Relaxed structures: C2/m CuAl(001) on Fm-3m YSe(100)

2 cells of CuAl(001) on 3 of YSe(100), with [010] along [011]; the film is strained by +2.1% and −0.1% in the plane and −0.8% along its normal. The learned potential PET-MAD placed the film on the substrate, for up to three pairs of terminations. DFT then relaxed up to 6 Å on each side of the interface, with the rest of the substrate held and the rest of the film rigid, and the same atoms of each slab alone.

The interface (30 Al, 30 Cu, 15 Se and 15 Y atoms), relaxed in r2SCAN+rVV10:
90
Lattice="4.0599 0 0 0 12.1796 0 0 0 43.2" pbc="T T F"
Se 2.03 2.028 6.931
Se 2.03 6.088 6.931
Se 2.03 10.147 6.931
Y 0 4.057 7.329
Y 0 8.117 7.329
Y 0 12.177 7.329
Y 2.03 2.024 9.905
Y 2.03 6.083 9.905
Y 2.03 10.143 9.905
Se 4.059 4.055 10.051
Se 4.059 8.115 10.051
Se 4.059 12.175 10.051
Y 0 0 12.843
Se 2.03 2.03 12.843
Y 0 4.06 12.843
Se 2.03 6.09 12.843
Y 0 8.12 12.843
Se 2.03 10.15 12.843
Y 2.024 2.028 15.692
Y 2.024 6.058 15.727
Y 2.025 10.139 15.715
Se 4.055 12.167 15.732
Se 4.054 4.041 15.771
Se 4.054 8.12 15.783
Se 2.019 1.785 18.531
Se 2.021 6.019 18.577
Se 2.019 10.23 18.56
Y 4.05 3.904 18.682
Y 4.051 8.064 18.753
Y 4.044 12.117 19.905
Cu 2.011 2.501 20.952
Cu 2.011 10.19 21.095
Cu 4.042 4.11 21.341
Cu 4.041 8.611 21.341
Al 4.041 6.308 22.178
Al 2.012 0.186 22.268
Al 4.041 2.039 22.347
Al 2.011 8.191 22.427
Al 2.012 4.287 22.695
Al 4.041 10.428 22.773
Cu 4.04 0.326 23.994
Cu 2.01 1.972 24.023
Cu 2.01 6.389 23.97
Cu 4.04 8.075 24.015
Al 4.04 5.665 25.229
Al 2.011 11.732 25.224
Al 4.04 2.748 25.278
Cu 2.01 4.203 25.289
Al 2.01 8.82 25.332
Cu 4.04 10.302 25.309
Cu 4.041 0.372 26.534
Cu 2.011 6.462 26.534
Cu 2.01 2.006 26.625
Cu 4.04 8.096 26.625
Al 2.011 4.155 27.831
Al 4.041 10.245 27.831
Al 2.011 0.1 28.062
Al 4.041 6.189 28.062
Al 4.038 2.129 28.296
Al 2.008 8.219 28.296
Cu 4.041 4.28 29.498
Cu 2.011 10.37 29.498
Cu 2.011 5.915 29.59
Cu 4.041 12.005 29.59
Cu 4.041 2.09 30.846
Al 2.011 3.537 30.813
Cu 2.011 8.179 30.846
Al 4.041 9.626 30.813
Al 2.01 0.644 30.878
Al 4.04 6.734 30.878
Cu 4.041 4.342 32.109
Cu 2.011 10.432 32.109
Cu 2.009 5.981 32.165
Cu 4.039 12.071 32.165
Al 4.041 2.051 33.347
Al 2.011 8.141 33.347
Al 2.013 4.052 33.597
Al 4.043 10.142 33.597
Al 2.01 0.024 33.841
Al 4.04 6.114 33.841
Cu 2.011 2.186 35.124
Cu 4.041 8.276 35.124
Cu 4.04 3.748 35.191
Cu 2.01 9.838 35.191
Al 4.041 1.294 36.141
Al 2.011 7.384 36.141
Al 2.01 4.596 36.318
Cu 4.039 6.001 36.3
Al 4.04 10.686 36.318
Cu 2.009 12.091 36.3

The strained slab of C2/m CuAl(001) alone (30 Al and 30 Cu atoms), relaxed in r2SCAN+rVV10:
60
Lattice="4.0599 0 0 0 12.1796 0 0 0 28.8" pbc="T T F"
Cu 2.007 2.458 6.878
Cu 4.037 4.024 6.924
Cu 4.037 8.547 6.878
Cu 2.007 10.114 6.924
Al 2.007 0.135 7.904
Al 4.037 1.902 7.941
Al 4.037 6.224 7.904
Al 2.007 7.992 7.941
Al 2.007 4.348 8.336
Al 4.037 10.438 8.336
Cu 2.007 1.967 9.643
Cu 4.037 8.057 9.643
Cu 4.037 0.306 9.664
Cu 2.007 6.396 9.664
Al 4.037 2.702 10.911
Cu 2.007 4.16 10.909
Al 4.038 5.623 10.854
Al 2.007 8.791 10.911
Cu 4.037 10.249 10.909
Al 2.008 11.713 10.854
Cu 4.038 0.338 12.166
Cu 2.009 6.427 12.166
Cu 2.007 1.972 12.257
Cu 4.037 8.062 12.257
Al 2.009 4.121 13.463
Al 4.039 10.211 13.463
Al 2.009 0.065 13.694
Al 4.038 6.155 13.694
Al 4.036 2.095 13.928
Al 2.006 8.184 13.928
Cu 4.039 4.245 15.13
Cu 2.009 10.335 15.13
Cu 2.008 5.88 15.222
Cu 4.038 11.97 15.222
Al 2.009 3.502 16.445
Al 4.039 9.592 16.445
Al 2.008 0.61 16.509
Cu 4.038 2.055 16.478
Al 4.038 6.699 16.509
Cu 2.009 8.145 16.478
Cu 4.038 4.308 17.741
Cu 2.008 10.398 17.741
Cu 2.006 5.947 17.797
Cu 4.036 12.037 17.797
Al 4.038 2.017 18.979
Al 2.008 8.106 18.979
Al 2.01 4.017 19.229
Al 4.04 10.107 19.229
Al 4.037 6.079 19.473
Al 2.007 12.169 19.473
Cu 2.008 2.151 20.755
Cu 4.038 3.713 20.823
Cu 4.038 8.241 20.755
Cu 2.008 9.803 20.823
Al 4.038 1.26 21.773
Al 2.008 7.349 21.773
Cu 4.037 5.966 21.932
Cu 2.007 12.056 21.932
Al 2.008 4.562 21.95
Al 4.038 10.652 21.95

The interface (30 Al, 30 Cu, 15 Se and 15 Y atoms), relaxed in r2SCAN+rVV10:
90
Lattice="4.0599 0 0 0 12.1796 0 0 0 43.2" pbc="T T F"
Se 2.03 2.028 6.936
Se 2.03 6.088 6.936
Se 2.03 10.147 6.936
Y 0 4.057 7.333
Y 0 8.117 7.333
Y 0 12.177 7.333
Y 2.03 2.024 9.91
Y 2.03 6.083 9.91
Y 2.03 10.143 9.91
Se 4.059 4.055 10.056
Se 4.059 8.115 10.056
Se 4.059 12.175 10.056
Y 0 0 12.847
Se 2.03 2.03 12.847
Y 0 4.06 12.847
Se 2.03 6.09 12.847
Y 0 8.12 12.847
Se 2.03 10.15 12.847
Y 2.036 2.022 15.716
Y 2.036 6.087 15.683
Se 0.006 8.123 15.739
Y 2.037 10.167 15.68
Se 0.006 4.066 15.817
Se 0.007 12.178 15.802
Se 2.043 6.25 18.508
Se 2.044 9.979 18.512
Se 2.041 2.037 18.585
Y 0.011 4.111 18.817
Y 0.011 12.123 18.764
Y 0.017 8.104 19.717
Cu 2.06 5.842 21.031
Cu 2.059 10.466 20.975
Cu 0.03 4.498 21.43
Cu 0.029 11.835 21.41
Cu 2.058 8.154 22.142
Al 2.06 3.492 22.228
Al 2.06 0.631 22.263
Cu 0.03 2.067 22.336
Al 0.029 6.731 22.432
Al 0.029 9.576 22.364
Cu 2.059 10.433 23.564
Cu 2.059 5.912 23.655
Cu 0.03 4.228 23.809
Cu 0.03 12.086 23.803
Al 2.06 8.115 24.787
Al 0.031 1.978 24.952
Al 0.03 10.127 25.142
Al 2.06 4.016 25.157
Al 0.03 6.106 25.376
Al 2.06 12.17 25.375
Cu 2.06 2.117 26.576
Cu 0.03 8.207 26.576
Cu 0.03 3.752 26.668
Cu 2.059 9.842 26.668
Al 0.03 1.374 27.891
Cu 0.03 6.016 27.924
Al 2.06 7.463 27.891
Cu 2.06 12.106 27.924
Al 2.059 4.571 27.955
Al 0.029 10.661 27.955
Cu 2.06 2.192 29.178
Cu 0.03 8.282 29.178
Cu 0.029 3.827 29.269
Cu 2.058 9.916 29.269
Al 0.03 5.976 30.475
Al 2.06 12.065 30.475
Al 0.03 1.92 30.706
Al 2.06 8.01 30.706
Al 2.057 3.949 30.94
Al 0.027 10.039 30.94
Cu 0.03 0.006 32.141
Cu 2.06 6.096 32.141
Cu 2.058 1.649 32.189
Cu 0.028 7.739 32.189
Cu 2.057 3.885 33.436
Cu 0.027 9.975 33.436
Al 0.029 2.43 33.496
Al 0.03 5.351 33.452
Al 2.059 8.519 33.496
Al 2.06 11.44 33.452
Cu 0.03 0.028 34.76
Cu 2.059 1.677 34.808
Cu 2.06 6.118 34.76
Cu 0.029 7.767 34.808
Al 2.054 3.902 35.989
Al 0.024 9.992 35.989
Al 0.026 1.981 36.343
Al 0.028 5.789 36.331
Al 2.056 8.071 36.343
Al 2.058 11.879 36.331

The strained slab of C2/m CuAl(001) alone (30 Al and 30 Cu atoms), relaxed in r2SCAN+rVV10:
60
Lattice="4.0599 0 0 0 12.1796 0 0 0 28.8" pbc="T T F"
Cu 0.038 4.44 6.815
Cu 2.068 5.789 6.845
Cu 2.068 10.529 6.815
Cu 0.038 11.879 6.845
Al 2.068 3.479 7.814
Al 0.039 9.568 7.814
Al 2.068 0.626 7.863
Al 0.038 6.716 7.863
Cu 0.038 2.062 7.995
Cu 2.068 8.152 7.995
Cu 0.039 4.267 9.296
Cu 2.068 5.968 9.333
Cu 2.069 10.357 9.296
Cu 0.038 12.058 9.333
Al 0.039 1.986 10.525
Al 2.069 8.075 10.525
Al 2.069 4.002 10.705
Al 0.039 10.091 10.705
Al 2.068 0.012 10.941
Al 0.039 6.102 10.941
Cu 2.069 2.12 12.178
Cu 0.04 8.21 12.178
Cu 0.039 3.755 12.27
Cu 2.069 9.845 12.27
Al 0.039 1.377 13.493
Cu 0.039 6.02 13.526
Al 2.069 7.466 13.493
Cu 2.069 12.109 13.526
Al 2.068 4.574 13.557
Al 0.038 10.664 13.557
Cu 2.069 2.195 14.78
Cu 0.039 8.285 14.78
Cu 0.038 3.83 14.871
Cu 2.068 9.92 14.871
Al 0.039 5.979 16.077
Al 2.069 12.069 16.077
Al 0.039 1.923 16.308
Al 2.069 8.013 16.308
Al 2.066 3.952 16.542
Al 0.036 10.042 16.542
Cu 0.039 0.009 17.743
Cu 2.069 6.099 17.743
Cu 2.067 1.652 17.791
Cu 0.037 7.742 17.791
Cu 2.066 3.888 19.038
Cu 0.036 9.978 19.038
Al 0.038 2.433 19.098
Al 0.039 5.354 19.053
Al 2.068 8.523 19.098
Al 2.069 11.444 19.053
Cu 0.039 0.031 20.362
Cu 2.068 1.68 20.41
Cu 2.069 6.121 20.362
Cu 0.038 7.77 20.41
Al 2.063 3.906 21.591
Al 0.033 9.995 21.591
Al 0.035 1.984 21.945
Al 0.037 5.792 21.933
Al 2.065 8.074 21.945
Al 2.067 11.882 21.933

The interface (30 Al, 30 Cu, 15 Se and 15 Y atoms), relaxed in r2SCAN+rVV10:
90
Lattice="4.0599 0 0 0 12.1796 0 0 0 43.2" pbc="T T F"
Se 2.03 2.028 6.667
Se 2.03 6.088 6.667
Se 2.03 10.147 6.667
Y 0 4.057 7.064
Y 0 8.117 7.064
Y 0 12.177 7.064
Y 2.03 2.024 9.641
Y 2.03 6.083 9.641
Y 2.03 10.143 9.641
Se 4.059 4.055 9.787
Se 4.059 8.115 9.787
Se 4.059 12.175 9.787
Y 0 0 12.579
Se 2.03 2.03 12.579
Y 0 4.06 12.579
Se 2.03 6.09 12.579
Y 0 8.12 12.579
Se 2.03 10.15 12.579
Se 4.058 0.001 15.526
Y 2.028 2.047 15.506
Y 2.028 6.079 15.494
Se 4.058 8.117 15.495
Y 2.029 10.145 15.453
Se 4.058 4.064 15.561
Se 2.026 10.108 18.219
Se 2.026 1.971 18.318
Se 2.026 6.17 18.293
Y 4.056 4.072 18.717
Y 4.056 12.121 19.036
Y 4.056 8.138 19.151
Cu 2.023 4.078 21.34
Al 2.024 11.599 21.345
Al 4.053 2.621 21.445
Al 4.053 5.553 21.369
Cu 4.054 10.18 21.388
Al 2.024 8.783 21.485
Cu 4.053 0.263 22.5
Cu 2.023 6.315 22.575
Cu 4.054 7.923 22.596
Cu 2.023 1.863 22.656
Al 2.023 4.006 23.829
Al 4.053 10.082 23.858
Al 4.053 6.042 24.107
Al 2.023 12.117 24.08
Al 4.053 1.977 24.331
Al 2.023 8.076 24.33
Cu 4.053 4.115 25.544
Cu 2.023 10.209 25.545
Cu 2.023 5.758 25.616
Cu 4.053 11.85 25.619
Al 2.023 3.376 26.839
Al 4.053 9.466 26.839
Al 2.022 0.484 26.904
Cu 4.053 1.929 26.872
Al 4.052 6.573 26.904
Cu 2.023 8.019 26.872
Cu 4.053 4.195 28.127
Cu 2.023 10.284 28.127
Cu 2.021 5.829 28.218
Cu 4.051 11.919 28.218
Al 4.053 1.888 29.424
Al 2.023 7.978 29.424
Al 2.023 3.922 29.655
Al 4.053 10.012 29.655
Al 4.05 5.952 29.888
Al 2.02 12.041 29.888
Cu 2.023 2.013 31.091
Cu 4.053 8.102 31.091
Cu 4.052 3.648 31.183
Cu 2.022 9.738 31.183
Al 4.053 1.264 32.413
Cu 4.051 5.905 32.424
Al 2.023 7.354 32.413
Cu 2.021 11.995 32.424
Al 2.022 4.461 32.476
Al 4.052 10.551 32.476
Cu 2.022 2.04 33.672
Cu 4.051 3.679 33.688
Cu 4.052 8.13 33.672
Cu 2.021 9.769 33.688
Al 4.048 5.76 34.984
Al 2.018 11.849 34.984
Al 4.052 1.982 35.336
Al 2.022 8.072 35.336
Al 2.019 3.834 35.424
Al 4.05 9.924 35.424
Cu 2.02 6.005 36.431
Cu 4.05 12.095 36.431
Cu 2.022 1.536 36.498
Cu 4.052 7.626 36.498

The strained slab of C2/m CuAl(001) alone (30 Al and 30 Cu atoms), relaxed in r2SCAN+rVV10:
60
Lattice="4.0599 0 0 0 12.1796 0 0 0 28.8" pbc="T T F"
Cu 2.018 4.09 6.873
Al 4.048 5.475 6.867
Cu 4.048 10.18 6.873
Al 2.018 11.565 6.867
Al 4.048 2.718 7.029
Al 2.018 8.808 7.029
Cu 4.048 0.242 7.941
Cu 2.018 6.332 7.941
Cu 2.018 1.829 8.033
Cu 4.048 7.919 8.033
Al 2.019 3.971 9.32
Al 4.049 10.061 9.32
Al 4.048 6.035 9.556
Al 2.019 12.125 9.556
Al 4.048 1.948 9.8
Al 2.018 8.038 9.8
Cu 4.05 4.098 10.992
Cu 2.019 10.188 10.992
Cu 2.019 5.748 11.055
Cu 4.049 11.838 11.055
Cu 4.05 1.911 12.324
Al 2.021 3.358 12.291
Cu 2.02 8.001 12.324
Al 4.05 9.448 12.291
Al 2.019 0.466 12.355
Al 4.049 6.555 12.355
Cu 4.05 4.176 13.578
Cu 2.02 10.266 13.578
Cu 2.019 5.811 13.669
Cu 4.049 11.901 13.669
Al 4.05 1.87 14.875
Al 2.02 7.96 14.875
Al 2.02 3.904 15.106
Al 4.05 9.994 15.106
Al 4.047 5.934 15.339
Al 2.017 12.023 15.339
Cu 2.021 1.994 16.542
Cu 4.051 8.084 16.542
Cu 4.05 3.63 16.634
Cu 2.02 9.72 16.634
Al 4.05 1.246 17.865
Al 2.02 4.443 17.927
Cu 4.048 5.887 17.875
Al 2.02 7.336 17.865
Al 4.05 10.533 17.927
Cu 2.018 11.977 17.875
Cu 2.019 2.022 19.124
Cu 4.048 3.661 19.139
Cu 4.049 8.112 19.124
Cu 2.018 9.751 19.139
Al 4.046 5.741 20.435
Al 2.016 11.831 20.435
Al 4.05 1.964 20.787
Al 2.02 8.054 20.787
Al 2.017 3.816 20.876
Al 4.047 9.906 20.876
Cu 2.019 1.518 21.949
Cu 2.017 5.987 21.882
Cu 4.049 7.607 21.949
Cu 4.047 12.076 21.882
